Relaxed point defects in Pt3V4Ni2 (Immm)

Each is one defect in a periodic cell, named by the atoms that it adds and removes. Nearby atoms may have rearranged, and its site needn't be the most stable one. Unless it was free, the lattice is the bulk crystal's, which may come from another functional.

One Ni vacancy (Ni23Pt36V48, net moment 0.1 μB), relaxed in r2SCAN:
107
Lattice="10.649 0 0.0006 0 -11.3241 0 9.3172 28.3104 -11.9256" pbc="T T T"
Pt 11.978 16.986 -11.921
Pt 11.979 20.76 -11.923
Pt 11.979 24.536 -11.923
V 10.646 15.103 -10.554
V 13.311 15.101 -10.557
V 15.975 15.098 -10.561
V 18.636 15.102 -10.555
V 10.646 18.869 -10.554
V 13.311 18.871 -10.557
V 15.975 18.874 -10.561
V 18.636 18.87 -10.555
V 13.308 22.648 -10.556
V 15.975 22.648 -10.556
V 10.647 22.648 -10.546
V 18.638 22.648 -10.542
Pt 14.642 13.209 -9.153
Pt 14.643 16.986 -9.155
Pt 14.642 20.763 -9.153
Pt 9.318 13.223 -9.145
Pt 11.977 13.22 -9.147
Pt 17.308 13.219 -9.15
Pt 9.318 16.986 -9.123
Pt 11.976 16.986 -9.137
Pt 17.309 16.986 -9.139
Pt 9.318 20.75 -9.145
Pt 11.977 20.753 -9.147
Pt 17.308 20.754 -9.15
V 15.973 11.324 -7.751
V 7.976 7.526 -7.729
V 10.66 7.526 -7.727
V 13.317 7.553 -7.743
V 15.967 7.553 -7.746
V 7.994 11.324 -7.744
V 10.643 11.324 -7.745
V 13.311 11.324 -7.749
V 7.976 15.123 -7.729
V 10.66 15.123 -7.727
V 13.317 15.096 -7.743
V 15.967 15.095 -7.746
Ni 6.621 5.662 -6.517
Ni 12.017 5.662 -6.515
Ni 14.643 5.662 -6.536
Ni 9.318 9.42 -6.529
Ni 14.643 9.444 -6.532
Ni 6.649 9.45 -6.536
Ni 11.988 9.451 -6.535
Ni 6.649 13.198 -6.536
Ni 9.318 13.229 -6.529
Ni 11.988 13.197 -6.535
Ni 14.643 13.205 -6.532
Ni 5.315 3.767 -5.393
Ni 7.965 3.768 -5.406
Ni 10.665 3.769 -5.406
Ni 13.316 3.766 -5.391
Ni 5.315 7.558 -5.393
Ni 7.965 7.556 -5.406
Ni 10.665 7.556 -5.406
Ni 13.316 7.558 -5.391
Ni 5.323 11.324 -5.39
Ni 7.991 11.324 -5.392
Ni 10.638 11.324 -5.394
Ni 13.309 11.324 -5.389
V 9.317 5.662 -4.365
V 3.993 1.882 -4.175
V 6.651 1.885 -4.181
V 9.318 1.895 -4.178
V 11.984 1.885 -4.18
V 3.995 5.662 -4.183
V 6.641 5.662 -4.181
V 11.996 5.662 -4.178
V 3.993 9.442 -4.175
V 6.651 9.439 -4.181
V 9.318 9.429 -4.178
V 11.984 9.439 -4.18
Pt 2.662 -3.773 -2.773
Pt 5.323 -3.774 -2.774
Pt 7.988 -3.791 -2.787
Pt 10.647 -3.792 -2.786
Pt 2.661 0 -2.769
Pt 5.325 0 -2.771
Pt 7.988 0 -2.775
Pt 10.647 0 -2.782
Pt 2.662 3.773 -2.773
Pt 5.323 3.774 -2.774
Pt 7.988 3.791 -2.787
Pt 10.647 3.792 -2.786
V 1.338 -5.662 -1.361
V 3.992 -5.662 -1.365
V 6.65 -5.662 -1.363
V 9.319 -5.662 -1.407
V 1.323 -1.893 -1.374
V 3.994 -1.887 -1.364
V 6.664 -1.894 -1.375
V 9.319 -1.891 -1.371
V 1.323 1.893 -1.374
V 3.994 1.887 -1.364
V 6.664 1.894 -1.375
V 9.319 1.891 -1.371
Pt 7.988 -11.324 0.002
Pt 5.325 -7.548 0
Pt 7.99 -7.542 -0.005
Pt 10.648 -7.543 -0.001
Pt 5.325 -3.776 0
Pt 7.99 -3.782 -0.005
Pt 10.648 -3.781 -0.001
Pt 5.326 0 -0.002
Pt 10.649 0 -0.009
